Relaxed point defects in Bi2Si2O7 (C2/m)

Each is one defect in a periodic cell, named by the atoms that it adds and removes. Nearby atoms may have rearranged, and its site needn't be the most stable one. Unless it was free, the lattice is the bulk crystal's, which may come from another functional.

One interstitial Bi atom (Bi17O56Si16, charge +2, atomic moments summing to 0.8 μB), loosely relaxed in r2SCAN:
89
Lattice="5.4396 0 9.297 7.0934 9.2706 0.015 -7.0934 9.2706 -0.015" pbc="T T T"
Bi -3.584 11.092 -0.003
Bi 0 11.999 0.03
Bi 3.464 7.476 0.406
O 1.426 1.344 1.009
O -1.928 5.932 1.069
O 1.782 10.729 1.095
O 4.956 12.494 1.136
O -2.076 12.551 1.11
O 5.234 5.982 1.158
O 4.266 9.405 1.231
O 0.669 13.818 1.223
O 0.709 4.644 1.262
O 1.411 8.05 1.292
O -2.871 9.336 1.288
O 1.292 17.207 1.373
Si -2.361 4.603 1.935
Si -2.344 13.91 1.942
Si 8.115 9.422 2.02
Si 1.221 9.5 2.008
O 3.151 4.927 2.229
O -0.376 9.88 2.172
O 3.116 14.067 2.272
O 6.586 9.654 2.502
Si -1.907 9.495 2.613
Si 1.515 13.806 2.628
Si 1.585 4.652 2.657
Si 4.981 9.425 2.707
Bi 2.888 16.623 3.211
O 1.984 0.12 3.353
O -1.558 4.62 3.361
O 4.688 7.971 3.365
O -1.956 8.082 3.408
O 1.266 12.448 3.447
O -1.562 13.835 3.374
O 1.433 3.249 3.457
O 1.957 9.41 3.464
O -2.46 10.722 3.543
O 1.115 15.148 3.477
O 1.112 5.934 3.55
O 4.512 10.693 3.602
Bi 6.17 6.409 4.563
Bi 2.697 7.462 4.558
Bi -0.832 12.081 4.649
Bi 6.293 12.05 4.574
Bi -0.785 6.382 4.698
Bi 2.709 1.768 4.771
Bi 2.659 11.065 4.828
O 4.168 5.972 5.747
O 7.426 8.058 5.718
O 4.34 3.264 5.797
O 0.826 7.787 5.794
O 0.53 10.473 5.849
O 4.484 12.381 5.838
O 7.002 4.671 5.883
O 3.446 9.161 5.903
O 6.99 13.808 5.893
O 4.237 15.087 5.868
O 7.676 10.697 6.003
O 3.444 18.348 5.976
Bi 2.365 16.419 6.3
Si 3.91 4.613 6.606
Si 0.351 9.092 6.654
Si 7.268 9.314 6.745
Si 3.987 13.682 6.653
O 2.35 13.549 6.878
O 2.326 4.415 6.976
O -1.214 8.783 7.045
O 5.754 9.353 7.321
Si 0.75 13.812 7.272
Si 7.816 13.825 7.312
Si 4.128 9.252 7.381
Si 4.326 18.391 7.373
O 4.761 4.698 8.007
O 8.314 9.042 8.001
O 4.115 1.229 8.147
O 0.45 5.956 8.084
O 7.75 5.958 8.097
O 1.191 9.175 8.063
O 3.682 10.633 8.1
O 0.259 12.52 8.108
O 4.732 13.779 8.102
O 3.792 7.878 8.222
O 7.375 12.563 8.237
O 3.73 17.058 8.173
Bi 9.022 11.089 9.129
Bi 5.435 2.833 9.275
Bi 5.426 6.398 9.294
Bi 1.887 7.439 9.251
Bi 5.445 15.606 9.253

O in place of one Si atom (Bi16O57Si15, charge +2), loosely relaxed in r2SCAN:
88
Lattice="5.4396 0 9.297 7.0934 9.2706 0.015 -7.0934 9.2706 -0.015" pbc="T T T"
Bi -0.124 2.83 0.054
Bi 3.422 11.052 0.138
Bi -0.039 16.195 0.531
O -2.149 6.067 0.942
O 5.018 6.055 1.137
O 1.512 7.857 1.053
O -2.093 12.644 1.054
O 5.11 12.646 1.118
O 0.652 4.742 1.234
O -2.818 9.206 1.175
O 1.502 10.564 1.215
O 4.121 9.095 1.263
O 0.611 14.048 1.334
O 2.114 16.567 1.326
O 1.857 1.6 1.583
Si -2.397 4.736 1.903
Si 4.664 4.705 1.979
Si 1.163 9.171 1.982
O -5.571 9.685 2.043
O 6.5 8.289 2.18
O 3.123 13.834 2.256
O 3.076 4.729 2.358
O -0.436 9.187 2.374
Si 5.036 8.874 2.631
Si -2.047 9.205 2.646
Si 1.467 4.752 2.667
Si 1.56 13.926 2.676
O 1.909 0.222 3.33
O -1.531 4.817 3.277
O -1.536 13.889 3.345
O 2 9.111 3.406
O 4.997 10.29 3.444
O -2.499 10.57 3.428
O 1.128 3.398 3.501
O 1.09 6.112 3.494
O -2.418 7.857 3.476
O 1.242 12.548 3.479
O 4.454 7.654 3.586
O 1.252 15.207 3.635
Bi 2.845 10.983 4.511
Bi -0.671 12.03 4.532
Bi 6.297 12.115 4.596
Bi 2.661 16.702 4.623
Bi 6.169 6.389 4.655
Bi -0.919 6.45 4.7
Bi 2.832 1.957 4.77
Bi 2.575 7.409 4.778
O 4.491 3.147 5.738
O 0.531 8.094 5.735
O 4.023 15.231 5.68
O 7.777 7.975 5.815
O 0.905 10.745 5.845
O 7.638 10.693 5.804
O 4.223 12.533 5.753
O 3.406 0.134 5.924
O 4.346 5.878 5.884
O 3.388 9.309 5.897
O -0.141 13.74 5.86
O 6.999 13.902 5.961
Si 4.032 4.459 6.596
Si 7.369 9.32 6.643
Si 0.346 9.414 6.638
Si 3.842 13.876 6.609
O 2.413 4.233 6.696
O -1.239 9.649 6.984
O 2.267 13.808 7.037
O 5.775 9.179 7.09
Si 0.916 4.631 7.242
Si 4.256 0.199 7.33
Si 4.168 9.305 7.323
Si 0.664 13.77 7.293
O 0.96 6.127 7.901
O 8.252 9.38 8.035
O 4.749 14.02 7.957
O 4.753 4.46 8.067
O 7.353 5.886 8.071
O 3.699 7.92 8.127
O 1.124 9.244 8.111
O 3.828 1.532 8.185
O 3.846 10.667 8.163
O 0.351 12.461 8.231
O 3.982 17.388 8.194
O 7.556 12.738 8.313
Bi 9.029 7.495 9.128
Bi 5.55 6.441 9.207
Bi 1.931 7.458 9.247
Bi 5.459 12.426 9.227
Bi 2.023 11.12 9.273

O in place of one Si atom (Bi16O57Si15, charge +4), loosely relaxed in r2SCAN:
88
Lattice="5.4396 0 9.297 7.0934 9.2706 0.015 -7.0934 9.2706 -0.015" pbc="T T T"
Bi -3.436 7.429 0.054
Bi 3.571 7.462 0.115
O 1.364 1.587 0.734
O -1.767 3.217 1.014
O -1.905 15.185 1.01
O -1.873 5.964 1.053
O 1.467 10.649 1.102
O -1.988 12.489 1.128
O 0.732 4.583 1.181
O 1.462 7.955 1.188
O -2.916 9.333 1.26
O 4.209 9.332 1.277
O 0.757 14.015 1.334
Si -2.188 4.583 1.863
Si -2.319 13.883 1.909
O 7.039 7.828 2.049
Si 1.122 9.316 2.021
O 7.471 9.029 2.134
O 3.291 13.739 2.06
O 3.17 4.707 2.244
O -0.48 9.325 2.392
Si 1.58 4.596 2.617
Si 1.771 13.924 2.631
Si -2.098 9.317 2.686
O 6.488 9.939 2.654
Si 4.816 9.461 2.774
O -1.431 4.594 3.312
O -1.495 13.933 3.336
O 1.16 5.966 3.417
O 2.013 9.349 3.408
O 1.256 3.256 3.485
O -2.439 7.903 3.496
O 4.429 10.854 3.5
O 1.369 12.626 3.531
O 4.704 8.074 3.579
O -2.442 10.643 3.566
O 1.644 15.318 3.55
O 2.14 18.456 3.591
Bi -0.686 6.41 4.569
Bi 6.288 6.41 4.593
Bi 2.762 7.516 4.643
Bi -0.853 12.073 4.552
Bi 6.257 12.11 4.62
Bi 2.644 1.728 4.687
Bi 2.792 16.84 4.674
Bi 2.617 11.154 4.803
O 4.354 3.252 5.702
O 0.765 7.859 5.724
O 4.295 12.703 5.691
O 4.049 15.41 5.714
O -0.087 4.646 5.84
O 6.963 4.684 5.823
O 4.394 5.988 5.787
O 7.735 10.488 5.827
O 0.556 10.552 5.843
O 8.02 7.757 5.868
O 3.452 9.196 5.939
O 10.561 9.228 6.043
Si 3.989 4.594 6.551
Si 0.363 9.154 6.64
Si 3.835 13.988 6.563
Si 7.505 9.126 6.674
O 2.387 4.571 6.855
O 2.273 13.785 6.949
O 5.907 8.873 7.01
O -1.194 8.948 7.077
Si 0.79 4.628 7.249
Si 7.767 4.665 7.251
Si 4.306 9.148 7.333
Si 4.341 18.485 7.43
O 4.749 14.05 7.932
O 4.814 4.562 7.999
O 1.254 9.167 8.033
O 0.246 12.558 8.033
O 0.512 5.993 8.09
O 7.507 5.997 8.138
O 8.33 9.244 8.1
O 7.469 12.555 8.104
O 4.127 1.395 8.202
O 3.814 7.831 8.221
O 4.081 10.532 8.16
O 3.871 17.198 8.321
Bi 5.494 2.888 9.19
Bi 1.797 11.026 9.211
Bi 5.452 15.662 9.224
Bi 5.564 6.472 9.27
Bi 8.897 11.08 9.284
Bi 5.41 12.097 9.267

O in place of one Si atom (Bi16O57Si15, charge -2), loosely relaxed in r2SCAN:
88
Lattice="5.4396 0 9.297 7.0934 9.2706 0.015 -7.0934 9.2706 -0.015" pbc="T T T"
Bi -0.073 12.264 0.019
Bi -0.021 2.864 0.077
Bi 0.075 6.538 0.078
Bi 3.52 11.018 0.076
Bi 0.113 16.088 0.656
O 1.793 7.801 0.992
O 4.978 5.988 1.143
O -2.12 12.591 1.144
O -2.247 5.911 1.158
O 4.326 9.007 1.189
O -2.799 9.291 1.17
O 1.622 10.488 1.215
O 5.094 12.513 1.239
O 0.672 4.618 1.316
O 0.603 14.023 1.399
O 2.024 1.928 1.494
O 2.115 16.519 1.591
O 1.431 0.648 1.777
Si 1.307 9.068 1.91
Si 4.653 4.663 2.026
O -0.319 8.872 2.022
Si 4.643 13.842 2.055
O 3.06 13.63 2.447
O 3.08 4.628 2.48
O 6.506 8.009 2.451
Si -1.85 9.19 2.506
Si 1.466 4.714 2.737
Si 5.051 8.75 2.664
Si 1.468 13.794 2.773
O 1.582 0.4 3.193
O -2.332 7.891 3.375
O 1.938 9.045 3.424
O -1.971 10.544 3.374
O -1.552 13.893 3.403
O 5.514 13.919 3.446
O 1.105 6.113 3.476
O 5.014 10.168 3.457
O 1.042 12.403 3.496
O 4.295 7.574 3.556
O 1.079 3.449 3.686
O 1.168 15.05 3.752
Bi 2.414 16.913 3.887
Bi 2.873 1.957 4.458
Bi 2.88 10.914 4.499
Bi 6.114 6.419 4.654
Bi 6.332 12.094 4.729
Bi -1.124 6.457 4.755
Bi 2.497 7.356 4.83
Bi -0.751 12.022 4.753
O 7.893 8.105 5.555
O 3.418 0.224 5.746
O 8.098 10.854 5.715
O 4.064 15.199 5.729
O 0.973 10.707 5.823
O 4.041 12.508 5.756
O 4.145 3.263 5.854
O 6.893 4.629 5.933
O 4.237 5.915 5.862
O 0.436 8.061 5.85
O 3.462 9.315 5.941
O 6.897 13.873 6.017
Si 7.644 9.44 6.432
O 6.024 9.676 6.604
Si 3.778 13.868 6.629
Si 3.858 4.595 6.724
Si 0.291 9.449 6.653
O -1.29 9.882 6.766
O 2.257 4.718 7.061
O 2.205 13.956 7.114
Si 4.224 0.273 7.165
Si 4.526 9.384 7.206
Si 7.684 4.657 7.355
Si 7.745 13.922 7.429
O 8.325 9.337 7.924
O 4.459 7.984 7.991
O 4.682 13.834 7.991
O 4.109 17.437 8.014
O 3.782 1.54 8.109
O 4.704 4.571 8.137
O 7.274 6.043 8.118
O 7.337 3.323 8.213
O 0.886 9.319 8.169
O 4.134 10.64 8.16
O 0.312 5.973 8.285
O 7.457 12.541 8.256
Bi 9.202 7.449 8.992
Bi 1.986 11.058 9.176
Bi 1.886 7.326 9.282

O in place of one Si atom (Bi16O57Si15, charge -4), relaxed in r2SCAN:
88
Lattice="5.4396 0 9.297 7.0934 9.2706 0.015 -7.0934 9.2706 -0.015" pbc="T T T"
Bi -3.545 10.969 -0.002
Bi 0 6.525 0.07
Bi 3.502 11.03 0.136
Bi -0.105 12.216 0.078
Bi 0.153 16.103 0.59
O 1.814 7.774 1.037
O 1.389 1.428 1.088
O 4.796 5.991 1.128
O -2.749 9.158 1.131
O -2.116 12.605 1.143
O -2.212 5.913 1.184
O 4.27 9.027 1.191
O 5.11 12.509 1.236
O 0.718 4.595 1.28
O 1.54 10.461 1.256
O 2.082 16.609 1.296
O 0.627 13.986 1.366
O 2.417 2.216 1.826
Si 1.276 9.028 1.939
Si 4.608 4.663 2.026
O -0.339 8.749 2.068
Si 4.653 13.834 2.052
O 6.458 8.011 2.421
O 3.06 13.649 2.422
Si -1.892 9.089 2.524
O 3.09 4.603 2.618
Si 5.02 8.77 2.64
Si 1.46 4.636 2.73
Si 1.471 13.849 2.766
O -1.996 10.482 3.336
O 1.919 9.049 3.441
O -5.037 9.267 3.408
O 4.994 10.179 3.438
O -1.517 13.934 3.352
O 1.115 6.039 3.489
O 4.262 7.598 3.536
O -2.335 7.831 3.469
O 1.062 12.483 3.548
O 5.486 13.864 3.459
O 0.99 3.37 3.642
O 1.152 15.167 3.64
Bi 2.76 1.782 4.16
Bi 6.192 6.491 4.548
Bi 2.769 10.963 4.497
Bi 2.621 16.914 4.549
Bi -1.016 6.386 4.727
Bi 6.287 12.001 4.72
Bi 2.538 7.354 4.833
Bi -0.864 12.099 4.752
O 4.194 5.916 5.701
O 0.328 8.11 5.732
O 8.05 10.809 5.668
O 7.78 8.07 5.8
O 0.916 10.732 5.79
O 3.956 12.497 5.782
O 3.473 0.082 5.862
O 4.304 3.263 5.941
O 6.932 4.697 5.896
O 3.424 9.342 5.928
O 4.239 15.176 5.859
O 6.885 13.757 5.987
Si 7.556 9.504 6.516
Si 0.282 9.449 6.614
O 5.944 9.84 6.611
Si 3.88 4.64 6.653
Si 3.805 13.85 6.682
O -1.265 9.926 6.922
O 2.258 4.668 6.961
O 2.226 14.097 7.093
Si 4.465 9.427 7.207
Si 4.258 0.221 7.275
Si 7.704 4.701 7.333
Si 7.755 13.85 7.372
O 4.539 7.987 7.904
O 1.032 9.202 8.034
O 8.22 9.429 8.005
O 4.655 4.804 8.088
O 0.294 5.949 8.132
O 0.303 12.604 8.122
O 4.666 13.755 8.055
O 4.199 17.396 8.139
O 3.71 1.463 8.18
O 7.272 6.029 8.174
O 4.034 10.632 8.201
O 7.477 12.52 8.271
Bi 9.128 7.426 9.036
Bi 1.89 7.276 9.145
Bi 5.433 2.878 9.258

O in place of one Si atom (Bi16O57Si15, charge -6), loosely relaxed in r2SCAN:
88
Lattice="5.4396 0 9.297 7.0934 9.2706 0.015 -7.0934 9.2706 -0.015" pbc="T T T"
Bi 0.035 6.412 0.113
Bi -0.323 12.283 0.122
Bi -0.013 2.629 0.204
Bi -4.074 10.886 0.338
O -6.034 10.023 0.366
Bi 0.308 16.391 0.727
O 1.872 7.783 0.998
O 5.051 6.146 1.199
O 4.41 9.038 1.171
O -2.726 9.126 1.187
O 1.727 10.5 1.216
O -2.242 12.782 1.152
O -2.187 5.86 1.259
O 4.814 12.427 1.31
O 0.541 4.701 1.36
O 0.582 14.181 1.364
O 2.279 16.559 1.582
O 2.082 2.88 1.902
Si 1.383 9.063 1.861
O -0.243 8.918 1.97
Si 4.65 4.836 2.074
Si 4.559 13.798 2.121
O 6.605 8.155 2.538
Si -1.773 9.176 2.501
Si 1.556 4.424 2.626
O 3.122 5.04 2.637
O 2.982 13.804 2.564
Si 5.106 8.812 2.658
Si 1.364 13.912 2.768
O -5.005 9.523 3.216
O -1.925 10.598 3.246
O 5.56 4.7 3.449
O 1.993 9.024 3.374
O 0.944 12.496 3.443
O 1.008 5.947 3.477
O 4.371 7.628 3.526
O -2.152 7.934 3.482
O 5.033 10.224 3.454
O 5.456 13.769 3.494
O 1.05 15.169 3.742
O 1.042 3.502 3.935
Bi 2.607 16.97 4.061
Bi 2.746 1.883 4.315
Bi 2.836 10.905 4.462
Bi 2.489 7.189 4.631
Bi -1.004 6.337 4.727
Bi 6.169 6.493 4.71
Bi -0.84 12.053 4.744
Bi 6.287 12.028 4.827
O 0.495 7.982 5.646
O 7.917 8.023 5.627
O 0.933 10.647 5.676
O 8.063 10.763 5.744
O 3.998 12.464 5.746
O 3.475 0.153 5.764
O 4.16 5.916 5.817
O 4.06 15.134 5.768
O 4.252 3.277 5.923
O 3.469 9.377 5.879
O 6.879 4.647 5.959
O 6.821 13.81 6.114
Si 0.4 9.336 6.532
Si 7.606 9.365 6.465
O 5.983 9.571 6.609
Si 3.733 13.812 6.634
Si 3.857 4.611 6.73
O -1.193 9.675 6.719
O 2.227 4.61 7.049
O 2.155 13.835 7.108
Si 4.317 0.183 7.156
Si 4.436 9.428 7.219
Si 7.645 4.554 7.393
Si 7.723 13.906 7.482
O 1.221 9.147 7.907
O 8.282 9.274 7.943
O 4.315 8.034 8.005
O 4.609 13.773 8.006
O 4.129 17.362 8.016
O 3.922 1.461 8.105
O 4.133 10.728 8.129
O 0.144 12.441 8.133
O 4.638 4.72 8.153
O 7.308 5.895 8.243
O 0.341 6.022 8.23
O 7.401 12.573 8.361
Bi 9.257 7.415 9.039
Bi 2.025 7.324 9.218
Bi 8.921 11.061 9.265

O in place of one Si atom (Bi16O57Si15, charge +1, atomic moments summing to 0.9 μB), loosely relaxed in r2SCAN:
88
Lattice="5.4396 0 9.297 7.0934 9.2706 0.015 -7.0934 9.2706 -0.015" pbc="T T T"
Bi -0.091 2.815 0.072
Bi 3.449 11.062 0.139
Bi -0.035 16.196 0.557
O -2.157 6.078 0.942
O 1.545 7.847 1.034
O 4.981 6.047 1.133
O -2.805 9.214 1.149
O -2.094 12.643 1.086
O 5.105 12.665 1.128
O 0.664 4.739 1.232
O 1.532 10.553 1.223
O 4.159 9.074 1.251
O 0.598 14.066 1.34
O 2.093 16.607 1.304
O 2.019 1.726 1.697
Si -2.408 4.749 1.905
Si 4.65 4.704 1.993
Si 1.186 9.154 1.967
O 1.509 0.541 2.072
O 6.499 8.21 2.24
O 3.108 13.871 2.25
O -0.419 9.162 2.318
O 3.066 4.71 2.408
Si 5.034 8.834 2.64
Si -2.024 9.195 2.616
Si 1.448 4.76 2.682
Si 1.548 13.936 2.681
O -1.554 4.828 3.287
O 1.85 0.219 3.35
O -2.397 7.849 3.445
O 1.993 9.087 3.406
O -2.447 10.554 3.414
O -1.541 13.91 3.359
O 1.076 3.427 3.528
O 1.061 6.13 3.486
O 5.009 10.251 3.451
O 1.241 12.549 3.463
O 4.404 7.627 3.58
O 1.234 15.207 3.642
Bi 2.848 10.972 4.495
Bi -0.657 12.033 4.548
Bi 6.156 6.403 4.648
Bi 6.308 12.107 4.614
Bi 2.628 16.705 4.59
Bi 2.862 1.941 4.686
Bi -0.953 6.453 4.709
Bi 2.543 7.395 4.785
O 4.498 3.144 5.748
O 0.503 8.118 5.713
O 4.18 12.524 5.746
O 3.984 15.218 5.7
O 7.848 7.961 5.839
O 7.641 10.68 5.79
O -0.137 13.769 5.844
O 3.418 0.153 5.895
O 4.345 5.866 5.894
O 3.401 9.299 5.889
O 0.938 10.758 5.866
O 6.989 13.885 5.978
Si 4.033 4.447 6.609
Si 7.398 9.307 6.635
Si 0.343 9.427 6.63
Si 3.81 13.859 6.617
O 2.411 4.241 6.717
O 5.802 9.099 7.042
O -1.237 9.697 6.972
O 2.245 13.774 7.085
Si 4.254 0.227 7.309
Si 7.723 4.509 7.311
Si 0.91 4.625 7.253
Si 4.201 9.276 7.307
O 0.942 6.126 7.904
O 8.255 9.398 8.037
O 4.733 13.978 7.957
O 4.752 4.457 8.084
O 7.337 5.907 8.062
O 3.703 7.897 8.106
O 1.112 9.229 8.102
O 3.817 1.548 8.171
O 3.927 10.626 8.16
O 0.272 12.48 8.209
O 4 17.41 8.167
O 7.559 12.736 8.332
Bi 9.041 7.496 9.098
Bi 5.552 6.438 9.213
Bi 1.923 7.473 9.243
Bi 2.037 11.132 9.223
Bi 5.45 12.413 9.256

O in place of one Si atom (Bi16O57Si15, charge +3, atomic moments summing to 0.9 μB), loosely relaxed in r2SCAN:
88
Lattice="5.4396 0 9.297 7.0934 9.2706 0.015 -7.0934 9.2706 -0.015" pbc="T T T"
Bi 3.446 11.079 0.012
Bi -3.462 7.423 0.056
Bi 3.566 7.461 0.13
O 1.393 1.647 0.786
O -1.752 3.234 1.025
O -1.854 5.989 1.023
O -1.895 15.186 0.97
O 1.451 10.647 1.116
O 0.732 4.625 1.163
O 1.431 7.959 1.189
O -1.989 12.499 1.168
O 4.177 9.324 1.3
O -2.909 9.352 1.262
O 0.77 14.037 1.34
Si -2.17 4.615 1.845
Si -2.321 13.913 1.907
O 7.335 8.951 1.96
Si 1.108 9.313 2.036
O 3.308 13.793 2.011
O 6.959 7.724 2.122
O 3.164 4.775 2.228
O -0.491 9.333 2.418
Si 1.57 4.637 2.605
Si 1.799 13.953 2.62
Si -2.113 9.313 2.695
O 6.47 9.882 2.655
Si 4.806 9.449 2.791
O -1.43 4.626 3.299
O -1.511 13.986 3.336
O 1.132 6.001 3.408
O 1.999 9.346 3.422
O 1.257 3.291 3.454
O -2.442 7.883 3.485
O 4.424 10.841 3.524
O 1.452 12.652 3.526
O 1.674 15.344 3.535
O 4.656 8.056 3.584
O -4.935 9.195 3.578
O -2.454 10.617 3.602
Bi -0.824 12.057 4.505
Bi -0.695 6.414 4.59
Bi 6.263 6.418 4.615
Bi 6.291 12.116 4.587
Bi 2.642 1.72 4.708
Bi 2.732 7.525 4.661
Bi 2.78 16.861 4.664
Bi 2.638 11.188 4.816
O 4.299 12.736 5.644
O 4.47 3.206 5.721
O 0.73 7.901 5.726
O 4.01 15.434 5.726
O -0.057 4.632 5.84
O 4.393 5.956 5.802
O 7.682 10.459 5.817
O -0.103 13.941 5.786
O 8.043 7.748 5.887
O 3.463 9.199 5.946
O 0.484 10.585 5.863
O 10.562 9.237 6.067
Si 4.032 4.538 6.538
Si 3.833 13.993 6.549
Si 7.495 9.11 6.68
Si 0.328 9.182 6.654
O 2.424 4.417 6.791
O 5.905 8.787 7.026
O 2.283 13.738 6.955
O -1.212 8.93 7.134
Si 0.846 4.581 7.232
Si 7.775 4.652 7.235
Si 4.311 9.134 7.336
Si 11.416 9.223 7.476
O 4.762 14.051 7.903
O 4.812 4.551 8.01
O 1.242 9.186 8.033
O 0.236 12.56 8.033
O 0.654 5.954 8.073
O 7.526 5.988 8.115
O 8.315 9.256 8.109
O 7.481 12.53 8.102
O 4.126 1.407 8.235
O 3.779 7.83 8.218
O 4.138 10.526 8.152
O 10.935 7.949 8.374
Bi 5.508 2.9 9.211
Bi 5.567 6.493 9.227
Bi 1.793 11.041 9.22
Bi 5.466 15.662 9.209
Bi 5.409 12.104 9.276

O in place of one Si atom (Bi16O57Si15, charge -1, atomic moments summing to 0.9 μB), loosely relaxed in r2SCAN:
88
Lattice="5.4396 0 9.297 7.0934 9.2706 0.015 -7.0934 9.2706 -0.015" pbc="T T T"
Bi -3.557 7.304 0.026
Bi 0.083 6.55 0.088
Bi 3.497 11.013 0.081
Bi 0.112 16.117 0.647
O 1.771 7.816 0.986
O 4.992 5.994 1.143
O -2.077 12.599 1.122
O -2.237 5.89 1.167
O 4.282 9.021 1.191
O -2.809 9.315 1.197
O 1.576 10.504 1.194
O 5.123 12.492 1.224
O 0.688 4.6 1.293
O 0.621 14.006 1.387
O 1.923 1.775 1.549
O 2.117 16.532 1.631
O 1.414 0.579 1.893
Si 1.285 9.085 1.906
Si 4.666 4.659 2.013
Si 4.666 13.813 2.049
O -0.336 8.875 2.055
O 6.498 8.058 2.413
O 3.08 13.579 2.425
O 3.089 4.602 2.453
Si -1.867 9.194 2.536
Si 1.475 4.697 2.715
Si 5.03 8.762 2.653
Si 1.494 13.761 2.756
O 8.657 9.613 3.245
O -2.355 7.877 3.378
O 1.95 9.06 3.406
O -2.006 10.536 3.42
O -1.547 13.894 3.396
O 5.53 13.901 3.441
O 1.107 6.099 3.457
O 4.299 7.571 3.547
O 4.994 10.179 3.452
O 1.05 12.373 3.473
O 1.1 3.424 3.663
O 1.208 15.001 3.765
Bi 2.456 16.794 4.036
Bi 2.904 10.92 4.482
Bi 2.921 1.95 4.556
Bi 6.083 6.409 4.649
Bi -1.092 6.47 4.72
Bi 6.354 12.115 4.742
Bi 2.488 7.373 4.81
Bi -0.7 12.013 4.752
O 7.876 8.109 5.592
O 4.013 15.243 5.649
O 8.1 10.848 5.731
O 4.048 12.549 5.731
O 3.443 0.189 5.784
O 4.242 5.927 5.84
O 0.428 8.071 5.829
O 0.974 10.712 5.805
O 4.14 3.263 5.865
O 6.875 4.633 5.931
O 3.475 9.306 5.907
O 6.9 13.896 6.005
Si 7.623 9.451 6.464
Si 0.31 9.455 6.647
Si 3.766 13.913 6.588
Si 3.848 4.616 6.705
O 6.004 9.723 6.665
O -1.267 9.881 6.834
O 2.254 4.759 7.024
O 2.2 14.003 7.081
Si 4.247 0.255 7.207
Si 4.489 9.381 7.203
Si 7.683 4.667 7.348
Si 7.751 13.951 7.416
O 8.325 9.341 7.945
O 4.678 13.907 7.949
O 4.437 8.003 8.016
O 3.778 1.533 8.123
O 4.684 4.588 8.118
O 7.263 6.043 8.124
O 0.974 9.327 8.138
O 4.01 10.659 8.12
O 4.122 17.427 8.065
O 0.278 12.587 8.178
O 7.477 12.571 8.245
O 0.32 5.994 8.283
Bi 9.186 7.443 9.001
Bi 2.054 11.027 9.151
Bi 5.375 2.879 9.288
Bi 5.383 12.33 9.261

O in place of one Si atom (Bi16O57Si15, charge -3, atomic moments summing to 0.9 μB), loosely relaxed in r2SCAN:
88
Lattice="5.4396 0 9.297 7.0934 9.2706 0.015 -7.0934 9.2706 -0.015" pbc="T T T"
Bi 0.041 6.562 0.075
Bi 3.481 11.017 0.149
Bi -0.06 12.246 0.094
Bi 0.157 16.13 0.605
O 1.798 7.775 1.03
O 4.795 5.974 1.128
O -2.731 9.212 1.101
O -2.114 12.574 1.141
O 1.173 1.346 1.25
O -2.216 5.964 1.176
O 4.265 9.011 1.19
O 5.092 12.57 1.2
O 0.696 4.634 1.289
O 1.557 10.46 1.268
O 2.085 16.642 1.306
O 0.625 14.012 1.369
O 2.299 1.913 1.716
Si 1.273 9.028 1.95
Si 4.6 4.638 2.014
Si 4.65 13.886 2.044
O -0.344 8.771 2.065
O 6.468 8.022 2.413
O 3.065 13.687 2.421
O 3.063 4.508 2.542
Si -1.901 9.112 2.515
Si 5.023 8.768 2.642
Si 1.448 4.642 2.733
Si 1.478 13.871 2.768
O -2.012 10.495 3.347
O 1.919 9.035 3.448
O -5.026 9.284 3.435
O 4.992 10.19 3.419
O -1.543 13.923 3.354
O 5.496 13.892 3.445
O 1.145 6.029 3.526
O -2.341 7.847 3.455
O 1.072 12.495 3.527
O 0.991 3.336 3.59
O 4.276 7.598 3.551
O 1.151 15.185 3.646
Bi 2.778 1.767 4.294
Bi 2.787 10.968 4.484
Bi 2.61 16.895 4.53
Bi 6.175 6.472 4.57
Bi -1.026 6.398 4.741
Bi 6.295 12.011 4.697
Bi -0.842 12.089 4.725
Bi 2.544 7.364 4.855
O 4.206 5.891 5.735
O 8.058 10.827 5.691
O 0.367 8.107 5.778
O 7.796 8.072 5.801
O 0.939 10.745 5.792
O 3.963 12.491 5.771
O 3.451 0.143 5.874
O 4.301 3.224 5.919
O 6.931 4.682 5.898
O 3.435 9.354 5.926
O 4.232 15.171 5.867
O 6.892 13.761 5.98
Si 7.574 9.502 6.521
Si 3.874 4.593 6.641
Si 0.292 9.472 6.618
O 5.964 9.834 6.61
Si 3.806 13.836 6.683
O -1.262 9.933 6.889
O 2.26 4.623 6.951
O 2.224 14.052 7.111
Si 4.488 9.416 7.189
Si 4.266 0.266 7.276
Si 7.696 4.679 7.339
Si 7.758 13.842 7.369
O 4.543 7.982 7.893
O 8.247 9.431 8.009
O 4.647 4.72 8.097
O 0.319 5.937 8.145
O 1.016 9.275 8.067
O 0.265 12.591 8.14
O 4.671 13.743 8.053
O 4.175 17.442 8.135
O 3.749 1.528 8.186
O 7.271 6.022 8.166
O 4.071 10.626 8.194
O 7.474 12.512 8.277
Bi 9.156 7.414 9.027
Bi 5.334 2.947 9.246
Bi 1.895 7.292 9.151
Bi 2.028 11.002 9.159
